Relaxed surfaces of TiO2 (Pbca)

Miller indices refer to the conventional cell with roughly a = 9.2 Å, b = 5.5 Å, c = 5.2 Å. A slab's termination, or an adsorbate's site, needn't be the most stable one. Unless it was free, the lattice is the bulk crystal's, which may come from another functional.

A (210) slab with H2O added as an adsorbate (2 H, 49 O and 24 Ti atoms), relaxed in r2SCAN+U with the first 24 atoms held:
75
Lattice="5.1538 0 0 0 14.2694 0 0 0 24.1897" pbc="T T F"
O 1.749 3.409 6.214
O 2.858 6.905 6.16
O 0.82 10.544 6.214
O 4.864 14.04 6.159
O 4.235 4.317 6.749
O 3.488 11.452 6.75
O 2.417 0.832 6.914
O 0.152 7.967 6.914
Ti 4.325 6.229 7.007
Ti 3.398 13.364 7.007
Ti 3.173 2.663 7.055
Ti 4.55 9.797 7.055
Ti 0.688 0.302 7.63
O 4.979 2.044 7.575
Ti 1.881 7.437 7.63
O 2.743 9.179 7.576
Ti 0.725 3.815 7.674
O 0.954 5.7 7.713
Ti 1.844 10.95 7.675
O 1.615 12.835 7.713
O 3.497 6.513 8.548
O 4.226 13.648 8.548
O 2.388 3.159 8.598
O 0.181 10.293 8.598
O 0.933 0.548 9.65
O 4.941 3.932 9.604
O 2.78 11.057 9.603
O 1.631 7.675 9.686
O 3.527 1.405 10.393
O 4.195 8.545 10.422
Ti 4.422 10.397 10.416
Ti 3.324 3.299 10.455
Ti 3.185 6.853 10.456
Ti 4.474 13.971 10.484
O 2.375 5.066 10.58
O 0.202 12.201 10.569
O 4.949 6.25 11.11
O 2.769 13.378 11.098
Ti 1.812 0.909 11.237
Ti 0.649 4.532 11.193
Ti 1.897 11.639 11.175
O 1.617 2.771 11.291
O 0.95 9.91 11.304
Ti 0.716 8.018 11.396
O 4.216 3.63 12.036
O 3.535 10.778 12.026
O 0.199 0.237 12.081
O 2.374 7.37 12.103
O 2.766 1.014 13.091
O 0.937 4.791 13.133
O 1.67 11.938 13.136
O 5.016 8.111 13.164
Ti 3.391 7.513 13.946
Ti 3.309 10.886 13.932
Ti 4.423 0.372 14.019
O 3.56 5.608 13.963
O 2.441 9.261 14.048
O 4.179 12.732 14.003
O 0.177 2.117 14.115
Ti 4.479 3.89 14.052
Ti 1.981 1.525 14.628
Ti 0.764 12.222 14.615
Ti 1.775 5.085 14.671
O 4.973 10.472 14.736
O 2.75 3.337 14.765
O 0.924 14.104 14.922
O 1.69 6.965 14.961
Ti 0.674 8.598 15.038
O 3.4 0.768 15.477
O 0.309 4.398 15.521
O 4.257 7.888 15.543
O 2.248 11.456 15.598
H 2.016 10.637 16.151
O 1.468 9.236 16.638
H 2.256 8.752 16.916

A (210) slab with H2O added as an adsorbate (2 H, 49 O and 24 Ti atoms), relaxed in r2SCAN+U with the first 24 atoms held:
75
Lattice="5.1538 0 0 0 14.2694 0 0 0 24.1897" pbc="T T F"
O 1.749 3.409 6.214
O 2.858 6.905 6.16
O 0.82 10.544 6.214
O 4.864 14.04 6.159
O 4.235 4.317 6.749
O 3.488 11.452 6.75
O 2.417 0.832 6.914
O 0.152 7.967 6.914
Ti 4.325 6.229 7.007
Ti 3.398 13.364 7.007
Ti 3.173 2.663 7.055
Ti 4.55 9.797 7.055
Ti 0.688 0.302 7.63
O 4.979 2.044 7.575
Ti 1.881 7.437 7.63
O 2.743 9.179 7.576
Ti 0.725 3.815 7.674
O 0.954 5.7 7.713
Ti 1.844 10.95 7.675
O 1.615 12.835 7.713
O 3.497 6.513 8.548
O 4.226 13.648 8.548
O 2.388 3.159 8.598
O 0.181 10.293 8.598
O 4.946 3.93 9.606
O 2.779 11.057 9.603
O 0.936 0.545 9.65
O 1.633 7.676 9.676
O 3.53 1.403 10.392
O 4.198 8.538 10.418
Ti 4.404 10.417 10.439
Ti 3.331 3.289 10.451
Ti 3.228 6.826 10.469
Ti 4.481 13.962 10.483
O 2.379 5.062 10.581
O 0.198 12.198 10.573
O 4.952 6.244 11.11
O 2.77 13.379 11.097
Ti 1.818 0.894 11.24
Ti 0.663 4.5 11.201
Ti 1.904 11.63 11.191
O 1.621 2.77 11.293
Ti 0.74 8.024 11.303
O 0.953 9.904 11.299
O 4.217 3.628 12.036
O 3.525 10.78 12.027
O 0.203 0.24 12.079
O 2.379 7.362 12.09
O 2.764 1.01 13.09
O 0.935 4.79 13.135
O 1.654 11.931 13.129
O 5.012 8.12 13.158
Ti 3.333 7.51 13.934
Ti 4.425 0.35 14.019
O 3.549 5.611 13.965
O 2.426 9.251 14.032
Ti 3.273 10.956 14.014
O 4.189 12.736 13.984
O 0.175 2.123 14.116
Ti 4.475 3.875 14.058
Ti 1.979 1.51 14.63
Ti 1.772 5.077 14.673
Ti 0.811 12.204 14.657
O 2.746 3.338 14.771
Ti 0.611 8.603 14.843
O 4.978 10.471 14.773
O 0.921 14.112 14.933
O 1.681 6.974 14.954
O 3.401 0.761 15.477
O 0.3 4.404 15.526
O 4.259 7.912 15.523
O 2.266 11.477 15.537
H 1.921 10.116 16.449
H 2.407 8.666 16.741
O 1.6 9.197 16.664

A (210) slab with H2O added as an adsorbate (2 H, 49 O and 24 Ti atoms), relaxed in r2SCAN+U with the first 24 atoms held:
75
Lattice="5.1538 0 0 0 14.2694 0 0 0 24.1897" pbc="T T F"
O 1.749 3.409 6.214
O 2.858 6.905 6.16
O 0.82 10.544 6.214
O 4.864 14.04 6.159
O 4.235 4.317 6.749
O 3.488 11.452 6.75
O 2.417 0.832 6.914
O 0.152 7.967 6.914
Ti 4.325 6.229 7.007
Ti 3.398 13.364 7.007
Ti 3.173 2.663 7.055
Ti 4.55 9.797 7.055
Ti 0.688 0.302 7.63
O 4.979 2.044 7.575
Ti 1.881 7.437 7.63
O 2.743 9.179 7.576
Ti 0.725 3.815 7.674
O 0.954 5.7 7.713
Ti 1.844 10.95 7.675
O 1.615 12.835 7.713
O 3.497 6.513 8.548
O 4.226 13.648 8.548
O 2.388 3.159 8.598
O 0.181 10.293 8.598
O 4.963 3.928 9.626
O 1.63 7.67 9.643
O 2.773 11.064 9.608
O 0.933 0.545 9.652
O 3.527 1.404 10.386
Ti 3.357 3.291 10.421
O 4.19 8.532 10.382
Ti 3.252 6.808 10.475
Ti 4.388 10.424 10.451
Ti 4.479 13.959 10.486
O 2.393 5.058 10.6
O 0.185 12.197 10.584
O 4.955 6.236 11.114
O 2.765 13.378 11.105
Ti 1.816 0.895 11.242
Ti 0.742 8.024 11.221
Ti 1.899 11.627 11.203
O 1.629 2.771 11.303
Ti 0.698 4.483 11.28
O 0.944 9.902 11.286
O 4.221 3.607 12.04
O 3.501 10.758 12.036
O 0.197 0.247 12.08
O 2.36 7.383 12.066
O 2.752 1.005 13.089
O 4.932 8.15 13.07
O 1.626 11.911 13.139
O 0.93 4.759 13.202
O 3.489 5.589 13.896
Ti 3.253 7.453 13.938
Ti 4.407 0.343 14.023
Ti 4.456 3.878 13.995
O 4.168 12.729 13.98
O 0.152 2.129 14.137
O 2.36 9.249 14.102
Ti 3.231 10.976 14.065
Ti 1.96 1.504 14.628
Ti 0.546 8.619 14.624
Ti 0.792 12.197 14.677
O 2.723 3.315 14.77
O 4.959 10.452 14.785
Ti 1.761 5.051 14.856
O 1.627 6.986 14.915
O 0.898 14.108 14.933
O 3.378 0.745 15.477
O 4.279 7.832 15.454
O 2.257 11.517 15.532
O 0.202 4.44 15.574
H 3.846 4.92 16.531
O 2.984 5.375 16.656
H 3.235 6.314 16.664

A (210) slab with NH3 added as an adsorbate (3 H, 1 N, 48 O and 24 Ti atoms), relaxed in r2SCAN+U with the first 24 atoms held:
76
Lattice="5.1538 0 0 0 14.2694 0 0 0 24.1897" pbc="T T F"
O 1.749 3.409 6.214
O 2.858 6.905 6.16
O 0.82 10.544 6.214
O 4.864 14.04 6.159
O 4.235 4.317 6.749
O 3.488 11.452 6.75
O 2.417 0.832 6.914
O 0.152 7.967 6.914
Ti 4.325 6.229 7.007
Ti 3.398 13.364 7.007
Ti 3.173 2.663 7.055
Ti 4.55 9.797 7.055
Ti 0.688 0.302 7.63
O 4.979 2.044 7.575
Ti 1.881 7.437 7.63
O 2.743 9.179 7.576
Ti 0.725 3.815 7.674
O 0.954 5.7 7.713
Ti 1.844 10.95 7.675
O 1.615 12.835 7.713
O 3.497 6.513 8.548
O 4.226 13.648 8.548
O 2.388 3.159 8.598
O 0.181 10.293 8.598
O 4.941 3.923 9.605
O 1.632 7.678 9.648
O 2.778 11.065 9.603
O 0.936 0.541 9.675
O 3.524 1.403 10.412
Ti 3.319 3.281 10.446
O 4.191 8.538 10.391
Ti 3.242 6.822 10.483
Ti 4.393 10.423 10.451
Ti 4.495 13.967 10.472
O 2.371 5.064 10.577
O 0.189 12.2 10.581
O 4.951 6.243 11.098
O 2.77 13.38 11.109
Ti 0.663 4.489 11.191
Ti 0.75 8.027 11.233
Ti 1.905 11.637 11.192
Ti 1.828 0.887 11.304
O 1.615 2.77 11.299
O 0.949 9.904 11.287
O 4.2 3.636 12.034
O 3.506 10.764 12.034
O 0.188 0.241 12.093
O 2.364 7.379 12.078
O 2.719 0.998 13.147
O 0.913 4.791 13.126
O 4.956 8.149 13.085
O 1.63 11.919 13.125
Ti 4.376 0.375 13.954
Ti 4.447 3.846 14.035
O 3.526 5.611 13.965
Ti 3.293 7.491 14.009
O 4.162 12.748 13.965
O 0.144 2.127 14.09
O 2.389 9.263 14.112
Ti 3.242 11.01 14.053
Ti 0.585 8.648 14.624
Ti 1.749 5.079 14.653
Ti 0.791 12.212 14.657
Ti 1.938 1.488 14.821
O 2.737 3.351 14.792
O 4.968 10.474 14.769
O 1.65 6.988 14.934
O 0.888 14.102 14.93
O 3.442 0.768 15.526
O 0.28 4.407 15.53
O 4.319 7.897 15.474
O 2.258 11.542 15.523
H 0.152 1.398 16.844
N 1.002 1.953 16.794
H 0.721 2.935 16.755
H 1.564 1.779 17.617

A (210) slab with NH3 added as an adsorbate (3 H, 1 N, 48 O and 24 Ti atoms), relaxed in r2SCAN+U with the first 24 atoms held:
76
Lattice="5.1538 0 0 0 14.2694 0 0 0 24.1897" pbc="T T F"
O 1.749 3.409 6.214
O 2.858 6.905 6.16
O 0.82 10.544 6.214
O 4.864 14.04 6.159
O 4.235 4.317 6.749
O 3.488 11.452 6.75
O 2.417 0.832 6.914
O 0.152 7.967 6.914
Ti 4.325 6.229 7.007
Ti 3.398 13.364 7.007
Ti 3.173 2.663 7.055
Ti 4.55 9.797 7.055
Ti 0.688 0.302 7.63
O 4.979 2.044 7.575
Ti 1.881 7.437 7.63
O 2.743 9.179 7.576
Ti 0.725 3.815 7.674
O 0.954 5.7 7.713
Ti 1.844 10.95 7.675
O 1.615 12.835 7.713
O 3.497 6.513 8.548
O 4.226 13.648 8.548
O 2.388 3.159 8.598
O 0.181 10.293 8.598
O 0.937 0.537 9.646
O 4.948 3.927 9.607
O 1.635 7.68 9.649
O 2.764 11.063 9.626
O 3.53 1.399 10.384
Ti 3.331 3.286 10.449
O 4.193 8.54 10.387
Ti 4.366 10.431 10.423
Ti 3.243 6.825 10.485
Ti 4.47 13.944 10.479
O 2.381 5.062 10.583
O 0.178 12.194 10.598
O 4.955 6.242 11.098
O 2.768 13.373 11.115
Ti 1.822 0.886 11.225
Ti 0.668 4.492 11.198
Ti 0.75 8.032 11.234
O 1.622 2.768 11.289
O 0.944 9.905 11.302
Ti 1.872 11.619 11.282
O 4.217 3.626 12.036
O 3.51 10.751 12.046
O 0.206 0.244 12.073
O 2.369 7.382 12.079
O 2.793 1.021 13.07
O 0.934 4.786 13.136
O 4.962 8.133 13.079
O 1.643 11.899 13.191
Ti 4.46 0.334 13.97
O 3.546 5.6 13.975
Ti 3.309 7.481 14.016
Ti 3.258 11.011 14.008
O 4.218 12.733 13.959
O 0.199 2.127 14.104
Ti 4.481 3.855 14.057
O 2.411 9.262 14.131
Ti 2.011 1.503 14.61
Ti 0.601 8.641 14.61
Ti 1.766 5.071 14.673
O 2.754 3.332 14.781
O 4.997 10.443 14.751
Ti 0.802 12.197 14.843
O 1.668 6.978 14.937
O 0.947 14.133 14.911
O 3.431 0.737 15.46
O 0.302 4.393 15.531
O 4.341 7.887 15.473
O 2.341 11.547 15.578
H 3.905 12.122 16.653
N 4.87 12.427 16.807
H 4.835 13.404 17.076
H 0.109 11.89 17.571

A (210) slab (48 O and 24 Ti atoms), relaxed in r2SCAN+U with the first 24 atoms held:
72
Lattice="5.1538 0 0 0 14.2694 0 0 0 24.1897" pbc="T T F"
O 1.749 3.409 6.214
O 2.858 6.905 6.16
O 0.82 10.544 6.214
O 4.864 14.04 6.159
O 4.235 4.317 6.749
O 3.488 11.452 6.75
O 2.417 0.832 6.914
O 0.152 7.967 6.914
Ti 4.325 6.229 7.007
Ti 3.398 13.364 7.007
Ti 3.173 2.663 7.055
Ti 4.55 9.797 7.055
Ti 0.688 0.302 7.63
O 4.979 2.044 7.575
Ti 1.881 7.437 7.63
O 2.743 9.179 7.576
Ti 0.725 3.815 7.674
O 0.954 5.7 7.713
Ti 1.844 10.95 7.675
O 1.615 12.835 7.713
O 3.497 6.513 8.548
O 4.226 13.648 8.548
O 2.388 3.159 8.598
O 0.181 10.293 8.598
O 4.946 3.928 9.61
O 2.777 11.063 9.61
O 0.934 0.544 9.652
O 1.634 7.678 9.652
O 3.527 1.402 10.394
O 4.196 8.537 10.394
Ti 4.393 10.421 10.45
Ti 3.33 3.287 10.45
Ti 3.245 6.822 10.485
Ti 4.478 13.956 10.485
O 2.378 5.063 10.585
O 0.191 12.197 10.585
O 4.955 6.244 11.106
O 2.767 13.378 11.106
Ti 1.816 0.887 11.241
Ti 0.668 4.487 11.206
Ti 0.753 8.022 11.241
Ti 1.902 11.622 11.206
O 1.618 2.77 11.296
O 0.95 9.904 11.296
O 4.211 3.628 12.038
O 3.511 10.763 12.038
O 0.199 0.244 12.08
O 2.37 7.379 12.08
O 2.757 1.013 13.093
O 0.92 4.792 13.142
O 4.966 8.148 13.093
O 1.649 11.927 13.142
Ti 4.419 0.354 14.015
O 3.531 5.606 13.976
Ti 3.303 7.489 14.016
O 4.192 12.741 13.975
O 0.166 2.128 14.114
Ti 4.458 3.867 14.061
O 2.403 9.263 14.115
Ti 3.265 11.002 14.061
Ti 1.972 1.508 14.635
Ti 0.597 8.643 14.635
Ti 1.748 5.076 14.683
Ti 0.821 12.211 14.683
O 2.729 3.339 14.776
O 4.994 10.474 14.776
O 1.659 6.989 14.94
O 0.91 14.124 14.94
O 3.396 0.761 15.477
O 0.281 4.401 15.531
O 4.327 7.896 15.477
O 2.289 11.537 15.531
